Relaxed structures: R-3m Bi(0001) on Pn-3m SiC2N4(111)

4 cells of Bi(0001) on 1 of SiC2N4(111), with [11-20] along [10-1]; the film is strained by +3.8% and +3.8% in the plane and −5.4% along its normal. The learned potential PET-MAD placed the film on the substrate, for up to three pairs of terminations. DFT then relaxed up to 6 Å on each side of the interface, with the rest of the substrate held and the rest of the film rigid, and the same atoms of each slab alone.

The slab of Pn-3m SiC2N4(111) alone (20 C, 40 N and 10 Si atoms), relaxed in r2SCAN+rVV10:
70
Lattice="9.3895 0 0 -4.6948 8.1316 0 0 0 30.24" pbc="T T F"
N 8.855 0.623 6.944
C 9.133 0.301 8.065
N -1.082 3.932 8.13
C 7.15 3.517 8.222
N 6.016 3.112 8.256
N 1.472 5.182 8.32
Si -0.161 5.287 8.348
N -0.875 6.764 8.348
C 2.371 4.34 8.422
N 3.306 3.602 8.471
C -0.584 7.964 8.465
N 4.302 0.99 8.568
Si 4.575 2.593 9.032
N -4.641 8.079 9.232
N 4.727 2.706 10.67
Si -4.692 8.13 10.856
N 0.006 1.569 11.527
N -3.329 7.33 11.496
N 3.333 7.343 11.502
C 0 2.711 11.887
C 4.695 2.711 11.887
C -2.347 6.776 11.887
C 2.347 6.776 11.887
N 0 3.844 12.287
N -1.366 6.21 12.287
N 1.366 6.21 12.287
Si 0 5.421 12.845
N 4.695 2.711 13.088
N 0 5.421 14.518
Si 4.695 2.711 14.762
N 3.329 1.922 15.319
N 6.061 1.922 15.319
N 4.695 4.288 15.319
C 2.347 1.355 15.72
C 7.042 1.355 15.72
C 0 5.421 15.72
C 4.695 5.421 15.72
N 1.366 0.789 16.12
N 8.024 0.789 16.12
N 4.695 6.554 16.12
Si 0 0 16.678
N 0 5.421 16.922
N 0 0 18.351
Si 0 5.421 18.595
N -1.366 4.632 19.152
N 1.366 4.632 19.152
N 0 6.998 19.152
C 0 0 19.553
C 4.695 0 19.553
C -2.347 4.066 19.553
C 2.347 4.066 19.553
N 4.658 1.171 19.8
N 6.035 3.523 19.91
N 3.314 3.537 20.032
Si 4.696 2.69 20.569
N 9.338 0.021 20.757
N 4.757 2.518 22.22
Si 0.217 0.002 22.385
N -0.705 6.662 22.543
C -1.818 7.153 22.61
C 5.549 1.601 22.66
Si 0.337 5.44 22.729
N -2.868 7.697 22.706
C -0.091 2.727 22.93
N -0.274 3.935 22.851
N 1.934 5.655 22.896
N 0.026 1.552 23.048
C 2.898 6.4 22.995
N 6.263 0.751 23.07
N 3.937 6.968 23.134

The strained slab of R-3m Bi(0001) alone (24 Bi atoms), relaxed in r2SCAN+rVV10:
24
Lattice="9.3895 0 0 -4.6948 8.1316 0 0 0 23.04" pbc="T T F"
Bi 3.145 0.885 6.783
Bi 7.84 0.885 6.783
Bi 0.798 4.951 6.783
Bi 5.492 4.95 6.783
Bi -1.541 3.59 8.345
Bi 3.154 3.59 8.345
Bi -3.888 7.655 8.345
Bi 0.807 7.656 8.345
Bi 0.806 2.229 10.727
Bi 5.501 2.23 10.728
Bi -1.541 6.295 10.728
Bi 3.154 6.295 10.728
Bi 3.162 0.869 12.261
Bi 7.857 0.869 12.261
Bi 0.815 4.935 12.261
Bi 5.51 4.935 12.261
Bi -1.534 3.589 14.734
Bi 3.161 3.589 14.734
Bi -3.882 7.655 14.734
Bi 0.813 7.655 14.734
Bi 0.814 2.231 16.253
Bi 5.509 2.231 16.253
Bi -1.533 6.297 16.253
Bi 3.162 6.297 16.253
